Relaxed structures from a DFT study of La on Si's site in SiC (P63mc); 4H polytype, quasi-cubic (k) Si site

They can include metastable forms, forms that only their symmetry keeps from distorting, and reference structures, such as a clean host or a free molecule. Many lattices were held, and may come from another functional.

A supercell with the defect (36 C, 1 La and 35 Si atoms, charge -1), relaxed in r2SCAN:
72
Lattice="9.228 0 0 4.614 7.9917 0 0 0 10.0714" pbc="T T T"
La 0 0 0.049
Si 4.614 2.664 0.002
C 3.057 -0.001 1.887
C 6.171 -0.001 1.887
C 1.528 2.647 1.887
C 7.7 2.648 1.887
C 4.614 2.664 1.893
C 3.085 5.344 1.887
C 6.143 5.345 1.887
C 9.228 5.328 1.868
C 0 0 2.367
Si 3.074 1.774 2.521
Si 6.154 1.775 2.521
Si 4.614 4.442 2.521
Si 7.688 4.439 2.499
Si 10.768 4.439 2.499
Si 9.228 7.106 2.499
Si 9.228 1.787 2.628
Si 6.161 7.098 2.628
Si 12.294 7.098 2.628
C 3.074 1.775 4.417
C 6.154 1.775 4.417
C 4.614 4.442 4.417
C 7.693 4.442 4.385
C 10.763 4.442 4.385
C 9.228 7.1 4.385
C 9.228 1.823 4.498
C 6.193 7.08 4.498
C 12.263 7.08 4.498
Si 0 0 5.041
Si 4.614 2.664 5.047
Si 7.686 2.688 5.048
Si 10.77 2.687 5.048
Si 6.17 5.312 5.048
Si 9.228 5.328 5.019
Si 12.286 5.312 5.048
Si 7.713 7.983 5.048
Si 10.743 7.984 5.048
C 4.614 2.664 6.943
C 7.681 2.692 6.903
C 10.775 2.692 6.904
C 6.172 5.306 6.904
C 9.228 5.328 6.91
C 12.284 5.305 6.903
C 7.719 7.985 6.903
C 10.737 7.985 6.904
C 0 0 6.974
Si 1.595 0.921 7.516
Si 7.633 0.921 7.516
Si 9.228 3.549 7.539
Si 4.614 6.15 7.516
Si 7.688 6.217 7.539
Si 10.768 6.217 7.539
Si 4.614 0.886 7.578
Si 3.074 3.553 7.578
Si 6.154 3.553 7.578
C 1.842 1.063 9.291
C 7.387 1.063 9.291
C 4.614 5.865 9.291
C 9.228 3.543 9.437
C 7.683 6.22 9.436
C 10.773 6.22 9.437
C 4.614 0.88 9.469
C 3.069 3.555 9.469
C 6.159 3.556 9.469
Si 3.107 0.02 10.051
Si 6.122 0.021 10.05
Si 1.571 2.68 10.05
Si 7.657 2.68 10.051
Si 3.078 5.291 10.051
Si 6.149 5.291 10.05
Si 9.228 5.328 10.054

A supercell with the defect (128 C, 1 La and 127 Si atoms, charge -1), relaxed in r2SCAN:
256
Lattice="12.304 0 0 6.152 10.6556 0 0 0 20.1428" pbc="T T T"
La 0.016 0.013 0.023
Si 9.231 5.33 0.005
Si 15.377 5.331 0.005
Si 12.305 10.652 0.005
C 3.064 0.001 1.886
C 9.239 -0.001 1.887
C 1.533 2.653 1.886
C 4.613 2.663 1.889
C 7.692 2.663 1.889
C 10.771 2.653 1.887
C 6.152 5.33 1.889
C 9.231 5.329 1.894
C 12.304 5.324 1.888
C 15.377 5.329 1.895
C 4.619 8.001 1.887
C 7.683 8.001 1.887
C 10.763 7.993 1.888
C 13.843 7.992 1.888
C 12.304 10.652 1.895
C -0.001 -0.001 2.356
Si 3.073 1.774 2.523
Si 6.153 1.776 2.516
Si 9.233 1.773 2.523
Si 4.615 4.441 2.516
Si 7.691 4.441 2.516
Si 10.767 4.435 2.52
Si 13.843 4.435 2.52
Si 6.152 7.11 2.523
Si 9.224 7.107 2.52
Si 12.304 7.104 2.515
Si 15.385 7.107 2.52
Si 10.763 9.771 2.52
Si 13.847 9.77 2.52
Si 12.304 1.792 2.618
Si 7.705 9.76 2.618
Si 16.905 9.76 2.616
C 3.074 1.775 4.425
C 6.154 1.778 4.415
C 9.234 1.775 4.426
C 4.617 4.441 4.415
C 7.692 4.441 4.415
C 10.765 4.444 4.418
C 13.847 4.444 4.418
C 6.154 7.111 4.426
C 9.231 7.102 4.418
C 12.306 7.105 4.413
C 15.381 7.102 4.418
C 10.772 9.77 4.418
C 13.84 9.77 4.418
C 12.306 1.831 4.495
C 7.738 9.743 4.495
C 16.874 9.743 4.494
Si 0.001 0.001 5.004
Si 6.153 0.002 5.037
Si 4.615 2.664 5.038
Si 7.693 2.664 5.038
Si 3.078 5.328 5.037
Si 6.153 5.33 5.038
Si 9.229 5.328 5.036
Si 12.305 5.328 5.036
Si 10.767 7.993 5.036
Si 13.843 7.993 5.036
Si 10.762 2.679 5.068
Si 13.849 2.679 5.068
Si 7.701 7.981 5.068
Si 16.909 7.981 5.068
Si 9.244 10.654 5.068
Si 15.366 10.654 5.068
C 0.001 0 6.924
C 3.085 0.006 6.948
C 6.153 0.003 6.928
C 9.22 0.005 6.948
C 1.547 2.669 6.948
C 4.616 2.665 6.929
C 7.689 2.665 6.929
C 10.758 2.669 6.948
C 3.079 5.327 6.928
C 6.153 5.326 6.929
C 9.227 5.327 6.928
C 12.305 5.328 6.925
C 4.614 7.982 6.948
C 7.691 7.982 6.948
C 10.766 7.992 6.925
C 13.843 7.992 6.925
Si 1.535 0.886 7.56
Si 4.617 0.891 7.565
Si 7.687 0.891 7.565
Si 10.769 0.886 7.56
Si 3.08 3.552 7.565
Si 6.152 3.552 7.557
Si 9.223 3.553 7.565
Si 12.304 3.552 7.562
Si 4.615 6.211 7.565
Si 7.689 6.211 7.565
Si 10.765 6.215 7.553
Si 13.843 6.215 7.553
Si 6.152 8.883 7.56
Si 9.228 8.879 7.562
Si 12.304 8.881 7.553
Si 15.379 8.879 7.562
C 10.763 6.214 9.446
C 13.842 6.214 9.446
C 12.302 8.88 9.446
C 1.536 0.886 9.454
C 4.615 0.889 9.456
C 7.687 0.889 9.456
C 10.765 0.886 9.454
C 3.078 3.551 9.456
C 6.151 3.551 9.45
C 9.224 3.551 9.456
C 12.303 3.551 9.453
C 4.614 6.211 9.456
C 7.687 6.211 9.456
C 6.151 8.879 9.454
C 9.227 8.878 9.453
C 15.378 8.878 9.453
Si 0 -0.001 10.075
Si 3.075 0 10.074
Si 6.152 0.001 10.073
Si 9.228 0 10.074
Si 1.538 2.663 10.074
Si 4.616 2.665 10.077
Si 7.688 2.665 10.077
Si 10.765 2.663 10.074
Si 3.077 5.327 10.073
Si 6.152 5.325 10.077
Si 9.226 5.327 10.073
Si 12.304 5.328 10.068
Si 4.614 7.991 10.074
Si 7.689 7.991 10.074
Si 10.766 7.991 10.068
Si 13.84 7.99 10.069
C 0.001 0 11.957
C 3.076 0 11.958
C 6.153 0.001 11.955
C 9.229 0 11.959
C 1.538 2.664 11.958
C 4.616 2.665 11.96
C 7.689 2.665 11.96
C 10.767 2.664 11.958
C 3.077 5.328 11.955
C 6.153 5.326 11.96
C 9.228 5.328 11.955
C 12.304 5.33 11.95
C 4.614 7.992 11.959
C 7.691 7.992 11.959
C 10.768 7.991 11.95
C 13.841 7.991 11.95
Si 3.079 1.778 12.588
Si 6.153 1.777 12.592
Si 9.228 1.778 12.588
Si 12.305 1.773 12.592
Si 4.615 4.441 12.592
Si 7.692 4.441 12.593
Si 10.768 4.444 12.583
Si 13.843 4.444 12.582
Si 6.153 7.103 12.588
Si 9.232 7.104 12.583
Si 12.305 7.105 12.585
Si 15.378 7.104 12.583
Si 7.688 9.77 12.592
Si 10.77 9.766 12.582
Si 13.841 9.766 12.582
Si 16.923 9.771 12.592
C 3.081 1.779 14.474
C 6.155 1.778 14.483
C 9.229 1.779 14.474
C 12.307 1.775 14.482
C 4.617 4.442 14.483
C 7.693 4.442 14.484
C 10.77 4.449 14.466
C 13.844 4.45 14.466
C 6.155 7.104 14.475
C 9.237 7.103 14.466
C 12.306 7.106 14.474
C 15.376 7.104 14.466
C 7.69 9.772 14.482
C 10.775 9.765 14.465
C 13.839 9.765 14.466
C 16.924 9.772 14.483
Si 0.003 0.002 15.14
Si 4.615 2.664 15.11
Si 7.693 2.664 15.11
Si 10.768 2.676 15.088
Si 13.844 2.677 15.087
Si 6.154 5.331 15.11
Si 9.233 5.331 15.102
Si 12.306 5.331 15.1
Si 15.379 5.331 15.102
Si 7.701 7.988 15.089
Si 10.77 7.992 15.1
Si 13.841 7.992 15.101
Si 16.91 7.988 15.089
Si 9.24 10.651 15.087
Si 12.306 10.653 15.102
Si 15.372 10.651 15.088
C 4.614 2.664 16.997
C 7.692 2.664 16.997
C 10.765 2.691 16.953
C 13.846 2.693 16.95
C 6.153 5.33 16.997
C 9.231 5.33 16.984
C 12.305 5.331 16.987
C 15.379 5.331 16.984
C 7.712 7.978 16.953
C 10.77 7.99 16.987
C 13.839 7.99 16.987
C 16.896 7.978 16.952
C 9.255 10.644 16.95
C 15.357 10.644 16.952
C 12.306 10.653 16.984
C 0.003 0.003 17.053
Si 1.611 0.929 17.583
Si 4.62 0.883 17.625
Si 7.686 0.882 17.626
Si 10.697 0.926 17.588
Si 12.304 3.549 17.605
Si 3.075 3.56 17.625
Si 6.152 3.552 17.629
Si 9.23 3.558 17.625
Si 4.607 6.215 17.626
Si 7.696 6.215 17.625
Si 10.766 6.215 17.621
Si 13.842 6.215 17.621
Si 6.15 8.801 17.589
Si 9.226 8.881 17.605
Si 12.304 8.88 17.621
Si 15.38 8.88 17.606
C 1.881 1.084 19.359
C 10.431 1.073 19.364
C 6.146 8.499 19.365
C 4.672 0.886 19.519
C 7.634 0.885 19.519
C 12.303 3.538 19.505
C 3.103 3.603 19.519
C 6.152 3.552 19.52
C 9.203 3.599 19.52
C 4.584 6.17 19.52
C 7.719 6.17 19.52
C 10.767 6.215 19.517
C 13.837 6.214 19.517
C 9.217 8.885 19.505
C 12.301 8.876 19.517
C 15.382 8.881 19.506
Si 3.142 0.026 20.117
Si 9.167 0.022 20.118
Si 1.595 2.707 20.117
Si 4.619 2.667 20.137
Si 7.686 2.665 20.137
Si 10.71 2.701 20.116
Si 6.152 5.324 20.137
Si 12.304 5.322 20.137
Si 4.604 7.928 20.117
Si 7.694 7.926 20.116
Si 10.762 7.994 20.137
Si 13.842 7.991 20.137

A supercell with the defect (36 C, 1 La and 35 Si atoms, charge -1), relaxed in HSE06 with r2SCAN's correction to the forces for the k-mesh:
72
Lattice="9.2062 0 0 4.6031 7.9728 0 0 0 10.0483" pbc="T T T"
La 0.002 0.001 0.046
Si 4.602 2.657 0.002
C 3.052 -0.001 1.882
C 6.159 -0.001 1.882
C 1.526 2.642 1.882
C 7.684 2.642 1.882
C 4.605 2.658 1.889
C 3.079 5.333 1.882
C 6.131 5.333 1.882
C 9.208 5.316 1.863
C 0.002 0.001 2.361
Si 3.071 1.773 2.515
Si 6.145 1.774 2.515
Si 4.608 4.435 2.515
Si 7.675 4.432 2.493
Si 10.747 4.431 2.493
Si 9.211 7.092 2.493
Si 9.211 1.788 2.623
Si 6.153 7.083 2.622
Si 12.269 7.084 2.622
C 3.076 1.778 4.406
C 6.148 1.778 4.407
C 4.611 4.438 4.406
C 7.684 4.438 4.374
C 10.746 4.439 4.374
C 9.215 7.09 4.374
C 9.215 1.827 4.488
C 6.187 7.07 4.488
C 12.242 7.07 4.488
Si 0.005 0.005 5.026
Si 4.608 2.662 5.036
Si 7.672 2.686 5.036
Si 10.751 2.686 5.035
Si 6.161 5.303 5.036
Si 9.211 5.32 5.007
Si 12.262 5.303 5.035
Si 7.701 7.97 5.035
Si 10.722 7.97 5.036
C 4.606 2.659 6.927
C 7.665 2.688 6.888
C 10.753 2.688 6.888
C 6.161 5.294 6.888
C 9.209 5.316 6.894
C 12.258 5.294 6.887
C 7.705 7.968 6.887
C 10.714 7.968 6.888
C 0.004 0.002 6.955
Si 1.591 0.917 7.495
Si 7.617 0.917 7.496
Si 9.207 3.54 7.522
Si 4.603 6.136 7.496
Si 7.67 6.201 7.522
Si 10.743 6.201 7.522
Si 4.604 0.884 7.563
Si 3.068 3.543 7.563
Si 6.139 3.543 7.563
C 1.834 1.057 9.268
C 7.367 1.055 9.269
C 4.598 5.85 9.268
C 4.6 0.875 9.448
C 3.059 3.544 9.448
C 6.14 3.544 9.448
C 9.202 3.531 9.415
C 7.661 6.201 9.415
C 10.743 6.201 9.415
Si 3.1 0.019 10.028
Si 6.106 0.019 10.028
Si 1.567 2.674 10.027
Si 7.638 2.673 10.028
Si 3.069 5.279 10.028
Si 6.134 5.278 10.027
Si 9.205 5.314 10.03

A supercell with the defect (36 C, 1 La and 35 Si atoms, charge -1), relaxed in PBEsol with r2SCAN's correction to the forces for the k-mesh:
72
Lattice="9.2371 0 0 4.6185 7.9995 0 0 0 10.0796" pbc="T T T"
Si 4.617 2.665 0.004
La 0.005 0.001 0.051
C 3.063 0 1.888
C 1.531 2.651 1.888
C 4.621 2.667 1.896
C 7.71 2.651 1.888
C 9.239 5.333 1.869
C 3.09 5.35 1.888
C 6.151 5.351 1.888
C 10.798 7.999 1.889
C 0.002 0 2.37
Si 3.082 1.779 2.523
Si 6.165 1.779 2.523
Si 4.623 4.449 2.523
Si 7.701 4.446 2.5
Si 10.783 4.446 2.5
Si 9.242 7.115 2.5
Si 9.242 1.796 2.627
Si 6.176 7.105 2.627
Si 12.307 7.106 2.627
C 3.086 1.784 4.42
C 6.168 1.785 4.421
C 4.627 4.454 4.421
C 7.71 4.454 4.387
C 10.782 4.455 4.386
C 9.246 7.114 4.386
C 9.246 1.834 4.5
C 6.209 7.094 4.501
C 12.283 7.095 4.501
Si 0.006 0.005 5.034
Si 9.242 5.338 5.023
Si 4.624 2.672 5.053
Si 7.697 2.696 5.051
Si 10.788 2.697 5.051
Si 6.182 5.321 5.051
Si 12.303 5.321 5.051
Si 7.728 7.997 5.051
Si 10.758 7.997 5.051
C 4.621 2.667 6.95
C 7.69 2.696 6.91
C 10.789 2.697 6.91
C 6.181 5.311 6.91
C 9.24 5.334 6.916
C 12.299 5.311 6.91
C 7.731 7.994 6.909
C 10.75 7.994 6.91
C 0.004 0.002 6.971
Si 1.594 0.919 7.514
Si 7.646 0.917 7.516
Si 9.237 3.551 7.545
Si 4.618 6.161 7.516
Si 7.695 6.222 7.545
Si 10.779 6.222 7.546
Si 4.619 0.887 7.588
Si 3.079 3.555 7.588
Si 6.159 3.555 7.588
C 1.839 1.059 9.295
C 7.396 1.055 9.298
C 4.612 5.874 9.298
C 9.233 3.544 9.444
C 7.686 6.222 9.444
C 10.777 6.221 9.444
C 4.616 0.877 9.48
C 3.069 3.556 9.48
C 6.16 3.555 9.479
Si 3.107 0.015 10.062
Si 6.13 0.015 10.062
Si 1.567 2.683 10.061
Si 7.668 2.682 10.063
Si 3.077 5.3 10.063
Si 6.156 5.299 10.062
Si 9.235 5.332 10.061
